Relaxed surfaces of ErRh3Si2 (Imma)

Miller indices refer to the conventional cell with roughly a = 7.0 Å, b = 9.6 Å, c = 5.5 Å. A slab's termination, or an adsorbate's site, needn't be the most stable one. Unless it was free, the lattice is the bulk crystal's, which may come from another functional.

A (101) slab (12 Er, 36 Rh and 24 Si atoms), relaxed in r2SCAN:
72
Lattice="6.5517 0 0 0.7359 13.0827 0 0 0 28.3438" pbc="T T F"
Rh 3.828 6.35 7.974
Si 3.55 4.083 8.428
Si 6.1 6.501 8.414
Si 3.99 10.73 8.514
Si 6.392 12.984 8.507
Rh 4.62 1.977 8.923
Rh 1.529 5.336 8.914
Rh 4.963 8.584 8.915
Rh 1.972 11.861 8.928
Er 0.886 2.494 9.048
Er 1.37 8.985 9.025
Rh 5.515 4.54 9.866
Rh 5.984 11.022 9.907
Er 3.232 0.092 10.621
Rh 3.098 3.543 10.732
Er 3.56 6.594 10.672
Rh 6.281 0.364 10.757
Rh 6.629 6.882 10.753
Rh 3.519 10.138 10.775
Si 5.232 2.492 11.136
Si 1.042 4.71 11.132
Si 5.566 8.97 11.145
Si 1.487 11.319 11.149
Rh 0.95 2.454 12.043
Rh 1.282 9.049 11.969
Si 3.246 2.39 12.832
Si 1.264 6.737 12.836
Si 0.895 0.163 12.853
Si 3.588 8.923 12.854
Rh 5.349 1.269 13.239
Rh 2.264 4.553 13.225
Rh 5.715 7.795 13.246
Er 5.651 11.34 13.247
Er 5.3 4.799 13.277
Rh 2.642 11.075 13.259
Rh 2.902 0.395 14.172
Rh 3.27 6.936 14.172
Er 0.89 2.533 15.097
Rh 3.899 2.798 15.085
Rh 0.826 6.078 15.098
Er 1.241 9.074 15.066
Rh 4.277 9.319 15.119
Rh 1.191 12.604 15.104
Si 4.909 0.627 15.491
Si 2.953 4.95 15.49
Si 5.277 7.136 15.508
Si 3.295 11.482 15.512
Rh 5.591 11.419 16.3
Rh 5.259 4.824 16.375
Si 5.053 2.554 17.195
Si 0.974 4.903 17.199
Si 5.498 9.163 17.212
Si 1.309 11.381 17.208
Rh 6.076 0.426 17.587
Rh 3.022 3.735 17.569
Rh 6.463 6.991 17.591
Rh 3.442 10.33 17.612
Er 2.573 0.698 17.723
Er 2.981 7.279 17.672
Rh 0.556 2.851 18.436
Rh 1.026 9.333 18.478
Er 5.17 4.888 19.318
Er 5.654 11.379 19.296
Rh 4.568 2.012 19.415
Rh 1.578 5.289 19.429
Rh 5.012 8.537 19.43
Rh 1.921 11.896 19.42
Si 0.148 0.889 19.837
Si 2.55 3.143 19.829
Si 0.441 7.372 19.93
Si 2.991 9.79 19.916
Rh 2.713 7.523 20.37

A (101) slab (6 Er, 18 Rh and 12 Si atoms), relaxed in r2SCAN with the first 12 atoms held:
36
Lattice="6.5517 0 0 -0.3679 6.5414 0 0 0 27.5035" pbc="T T F"
Rh 4.057 0.827 11.995
Si 6.348 0.865 12.835
Si 3.967 3.116 12.835
Rh 1.89 2 13.241
Rh 4.982 5.27 13.241
Er 1.452 5.001 13.298
Rh 5.994 2.876 14.172
Er 3.985 0.75 15.046
Rh 0.455 0.481 15.103
Rh 3.547 3.752 15.103
Si 1.47 2.635 15.509
Si 5.64 4.886 15.509
Rh -0.027 3.436 7.937
Si 2.236 3.315 8.429
Si -0.276 5.689 8.429
Rh 1.122 1.223 8.911
Rh 4.25 4.459 8.911
Er 4.049 0.818 9.02
Rh 1.715 5.28 9.871
Rh 2.79 2.918 10.748
Er 6.298 3.197 10.664
Rh 5.848 6.22 10.748
Si 1.782 0.781 11.128
Si 3.772 5.094 11.128
Rh 1.417 4.964 16.357
Si 1.627 0.69 17.203
Si 3.69 4.934 17.203
Rh 2.627 2.83 17.593
Rh 5.77 6.052 17.593
Er 5.678 2.541 17.746
Rh 3.695 0.443 18.477
Er 1.42 4.967 19.295
Rh 1.127 1.236 19.425
Rh 4.262 4.466 19.425
Si 5.677 0.072 19.86
Si 3.213 2.402 19.86

A (011) slab (6 Er, 18 Rh and 12 Si atoms), relaxed in r2SCAN with the first 12 atoms held:
36
Lattice="6.5517 0 0 -2.6782 5.9793 0 0 0 28.5163" pbc="T T F"
Er -2.567 5.907 12.404
Rh -1.202 3.208 12.639
Rh 0.455 5.765 12.639
Er 1.82 3.065 12.874
Si 4.335 1.436 13.93
Si -0.543 4.596 14.473
Rh 2.258 0.967 15.021
Rh -0.19 2.245 15.021
Rh 3.914 3.523 15.021
Rh 1.747 5.235 15.021
Si -2.514 5.873 15.569
Si 1.838 3.054 16.112
Rh 1.146 1.74 7.839
Rh 2.754 4.222 7.839
Er -0.199 4.373 8.025
Er 4.05 1.621 8.282
Si -2.644 5.957 8.912
Si 1.857 3.041 9.658
Rh 2.076 0.632 10.214
Rh -0.314 2.005 10.238
Rh 4.145 3.826 10.214
Rh 1.915 5.446 10.238
Si -0.12 4.322 10.872
Si 4.122 1.574 11.307
Er 4.372 1.412 17.211
Rh 0.8 1.258 17.408
Rh 3.053 4.735 17.408
Er -0.488 4.56 17.517
Si 1.957 2.977 18.631
Si -2.667 5.972 19.363
Rh 2.299 0.905 19.721
Rh 3.988 3.511 19.721
Rh -0.044 2.458 19.781
Rh 1.612 5.015 19.781
Si 4.553 1.295 20.263
Si -0.646 4.663 20.407

A (010) slab (6 Er, 18 Rh and 12 Si atoms), relaxed in r2SCAN with the first 12 atoms held:
36
Lattice="5.502 0 0 0 7.1244 0 0 0 27.9249" pbc="T T F"
Er 1.647 0 12.401
Rh 4.126 1.781 12.401
Er 1.104 3.562 12.401
Rh 4.126 5.343 12.401
Si 4.44 0 14.039
Si 3.813 3.562 14.039
Rh 2.751 1.523 14.782
Rh 0 2.039 14.782
Rh 0 5.085 14.782
Rh 2.751 5.601 14.782
Si 1.062 0 15.524
Si 1.689 3.562 15.524
Rh 1.375 1.781 7.626
Rh 1.375 5.343 7.626
Er 3.758 0 7.856
Er 4.495 3.562 7.856
Si 1.052 0 9.142
Si 1.699 3.562 9.142
Rh 2.746 1.524 10.033
Rh 0.005 2.038 10.033
Rh 0.005 5.086 10.033
Rh 2.746 5.6 10.033
Si 4.452 0 10.781
Si 3.801 3.562 10.781
Er 3.859 0 17.133
Er 4.394 3.562 17.133
Rh 1.375 1.781 17.164
Rh 1.375 5.343 17.164
Si 1.084 0 18.875
Si 1.667 3.562 18.875
Rh 2.787 1.509 19.504
Rh 5.466 2.054 19.504
Rh 5.466 5.071 19.504
Rh 2.787 5.616 19.504
Si 4.476 0 20.089
Si 3.777 3.562 20.089

A (121) slab (16 Er, 48 Rh and 32 Si atoms), relaxed in r2SCAN:
96
Lattice="9.0016 0 0 2.2757 12.9043 0 0 0 28.1331" pbc="T T F"
Si 6.208 5.521 7.896
Si 7.166 12.475 8.047
Rh 5.139 1.915 8.172
Er 7.975 2.508 8.644
Rh 4.01 5.524 8.646
Rh 8.373 5.751 8.615
Si 1.729 6.31 8.585
Rh 4.984 11.959 8.609
Rh 9.439 12.344 8.637
Si 2.782 12.792 8.598
Er 9.368 9.056 8.689
Rh 2.038 1.589 9.36
Rh 3.214 8.055 9.373
Si 3.78 3.342 9.538
Si 4.867 9.864 9.588
Rh 7.2 10.711 9.751
Rh 6.099 4.203 9.873
Rh 1.593 4.333 9.905
Rh 2.598 10.769 9.872
Er 6.545 7.295 10.221
Er 5.463 0.913 10.511
Si 8.335 4.671 10.699
Si 9.386 11.191 10.705
Rh 8.508 0.303 10.895
Rh 9.623 6.737 10.87
Si 0.661 2.446 11.045
Si 1.797 8.851 11.079
Er 3.448 6.099 11.432
Er 4.551 12.532 11.413
Rh 8.511 9.122 11.712
Rh 2.921 2.689 11.765
Rh 7.4 2.687 11.816
Rh 4 9.175 11.785
Si 6.256 9.905 11.829
Si 5.138 3.52 12.017
Rh 6.707 5.277 12.386
Rh 7.745 11.657 12.458
Si 7.231 0.565 12.927
Si 8.358 7.049 12.896
Rh 6.105 7.862 13.113
Rh 5.006 1.442 13.239
Rh 0.47 1.482 13.202
Rh 1.602 7.913 13.219
Er 1.016 4.435 13.428
Er 2.115 10.858 13.416
Si 2.736 1.657 13.919
Si 3.871 8.157 13.969
Rh 5.145 10.26 14.021
Rh 3.856 3.793 14.112
Si 5.131 5.896 14.164
Si 6.266 12.396 14.214
Er 6.886 3.195 14.717
Er 7.986 9.618 14.705
Rh 7.399 6.14 14.914
Rh 3.996 12.611 14.894
Rh 8.532 12.571 14.931
Rh 2.897 6.19 15.02
Si 8.497 0.584 15.206
Si 9.645 7.004 15.237
Rh 1.256 2.395 15.675
Rh 2.295 8.775 15.747
Si 3.864 10.533 16.116
Si 2.745 4.148 16.304
Rh 5.001 4.878 16.348
Rh 10.603 11.366 16.317
Rh 9.493 4.931 16.421
Rh 6.081 11.364 16.368
Er 4.451 1.521 16.72
Er 5.553 7.954 16.701
Si 7.204 5.201 17.054
Si 8.34 11.607 17.089
Rh 7.22 0.846 17.238
Rh 8.38 7.316 17.263
Si 8.617 2.862 17.428
Si 9.668 9.381 17.434
Er 1.263 0.236 17.622
Er 2.456 6.758 17.912
Rh 7.409 9.72 18.228
Rh 6.403 3.284 18.261
Rh 2.903 9.85 18.26
Rh 1.801 3.342 18.382
Si 4.135 4.188 18.545
Si 5.222 10.711 18.595
Rh 5.787 5.998 18.76
Rh 6.964 12.464 18.773
Er 8.635 4.997 19.444
Si 6.219 1.261 19.535
Rh 8.564 1.709 19.497
Rh 4.017 2.094 19.524
Si 7.272 7.743 19.548
Rh 9.63 8.302 19.518
Rh 4.992 8.528 19.487
Er 10.028 11.545 19.489
Rh 3.862 12.138 19.961
Si 1.835 1.578 20.086
Si 2.794 8.531 20.237
